Relaxed structures: Fm-3m BaS(100) on F-43m SiC(110)

2 cells of BaS(100) on 3 of SiC(110), with [011] along [001]; the film is strained by +2.1% and −3.7% in the plane and +0.5% along its normal. The learned potential PET-MAD placed the film on the substrate, for up to three pairs of terminations. DFT then relaxed up to 6 Å on each side of the interface, with the rest of the substrate held and the rest of the film rigid, and the same atoms of each slab alone.

The interface (12 Ba, 36 C, 12 S and 36 Si atoms), relaxed in r2SCAN+rVV10:
96
Lattice="0 4.3503 0 -9.2285 0 0 0 0 50.4" pbc="T T F"
C -6.155 1.129 7.548
C -3.079 1.129 7.548
C -0.002 1.129 7.548
Si -7.694 1.952 7.785
Si -4.618 1.952 7.785
Si -1.542 1.952 7.785
Si -6.154 0.003 9.017
Si -3.077 0.003 9.017
Si -0.001 0.003 9.017
C -7.692 3.291 9.054
C -4.616 3.291 9.054
C -1.54 3.291 9.054
C -6.154 1.085 10.599
C -3.078 1.085 10.599
C -0.002 1.085 10.599
Si -7.692 2.173 10.625
Si -4.616 2.173 10.625
Si -1.539 2.173 10.625
Si -6.153 0.003 12.139
Si -3.077 0.003 12.139
Si -0.001 0.003 12.139
C -7.692 3.267 12.143
C -4.616 3.267 12.143
C -1.54 3.267 12.143
C -6.152 1.088 13.678
C -3.076 1.088 13.678
C 0 1.088 13.678
Si -7.69 2.175 13.678
Si -4.614 2.175 13.678
Si -1.538 2.175 13.678
Si -6.152 0 15.216
Si -3.076 0 15.216
Si 0 0 15.216
C -7.69 3.263 15.216
C -4.614 3.263 15.216
C -1.538 3.263 15.216
C -6.152 1.088 16.754
C -3.076 1.088 16.754
C 0 1.088 16.754
Si -7.69 2.175 16.754
Si -4.614 2.175 16.754
Si -1.538 2.175 16.754
Si -6.152 0 18.292
Si -3.076 0 18.292
Si 0 0 18.292
C -7.69 3.263 18.292
C -4.614 3.263 18.292
C -1.538 3.263 18.292
C -9.222 1.085 19.85
C -6.159 1.086 19.849
C -3.076 1.101 19.81
Si -4.628 2.177 19.824
Si -1.524 2.176 19.824
Si -7.691 2.184 19.851
C -4.625 3.26 21.35
C -1.527 3.26 21.35
Si -3.076 4.331 21.297
Si -9.217 0.002 21.404
Si -6.163 0.002 21.404
C -7.69 3.252 21.407
C -3.076 1.122 22.829
Si -4.624 2.17 22.903
Si -1.528 2.17 22.903
C -6.151 1.106 22.994
C -0.001 1.106 22.994
Si -7.69 2.202 23.014
Si -3.076 4.12 24.014
C -4.565 3.25 24.39
C -1.587 3.25 24.39
C -7.69 3.342 24.483
Si -6.093 4.236 24.456
Si -0.059 4.236 24.456
Ba -3.075 2.524 26.73
S -5.535 0.491 26.766
S -0.616 0.49 26.767
Ba -7.69 2.598 27.062
S -3.075 2.668 30.046
Ba -5.374 0.484 30.062
Ba -0.775 0.484 30.063
S -7.689 2.681 30.21
S -5.382 0.492 33.288
S -0.768 0.492 33.288
Ba -7.689 2.667 33.288
Ba -3.075 2.667 33.288
Ba -5.382 0.492 36.498
Ba -0.768 0.492 36.498
S -7.689 2.667 36.498
S -3.075 2.667 36.498
S -5.38 0.498 39.722
S -0.766 0.498 39.722
Ba -7.685 2.672 39.713
Ba -3.071 2.672 39.713
Ba -5.379 0.493 42.86
Ba -0.765 0.493 42.86
S -7.687 2.669 42.851
S -3.072 2.669 42.851

The strained slab of Fm-3m BaS(100) alone (12 Ba and 12 S atoms), relaxed in r2SCAN+rVV10:
24
Lattice="0 4.3503 0 -9.2285 0 0 0 0 30.24" pbc="T T F"
S -5.375 0.502 7.162
S -0.76 0.506 7.16
Ba -7.686 2.677 7.151
Ba -3.071 2.679 7.151
Ba -5.38 0.503 10.297
Ba -0.765 0.504 10.297
S -7.687 2.681 10.292
S -3.073 2.682 10.291
S -5.379 0.501 13.517
S -0.765 0.501 13.517
Ba -7.686 2.677 13.517
Ba -3.072 2.677 13.517
Ba -5.379 0.501 16.727
Ba -0.765 0.501 16.727
S -7.686 2.677 16.727
S -3.072 2.677 16.727
Ba -7.682 2.682 19.943
Ba -3.068 2.682 19.943
S -5.377 0.508 19.951
S -0.763 0.508 19.951
Ba -5.376 0.502 23.089
Ba -0.762 0.502 23.089
S -7.684 2.679 23.08
S -3.069 2.679 23.08
